Relaxed surfaces of YGaC3 (P6/mmm)

Miller indices refer to the conventional cell with roughly a = 4.3 Å, c = 8.1 Å. A slab's termination, or an adsorbate's site, needn't be the most stable one. Unless it was free, the lattice is the bulk crystal's, which may come from another functional.

A (0001) slab (12 C, 4 Ga and 4 Y atoms), relaxed in r2SCAN with the first 10 atoms held:
20
Lattice="4.3019 0 0 -2.1509 3.7255 0 0 0 29.7763" pbc="T T F"
Y 0 0 11.504
C 1.435 0 13.76
C 2.867 0 13.76
C -0.717 1.242 13.76
C 0.717 1.242 13.76
C -1.434 2.483 13.76
C 1.434 2.483 13.76
Y 0 0 16.016
Ga 2.151 1.242 17.943
Ga 0 2.484 17.943
Y 0 0 7.706
Ga 2.151 1.242 9.551
Ga 0 2.484 9.551
Y 0 0 19.881
C 1.432 0 22.124
C 2.87 0 22.124
C -0.716 1.24 22.124
C 0.716 1.24 22.124
C -1.435 2.485 22.124
C 1.435 2.485 22.124
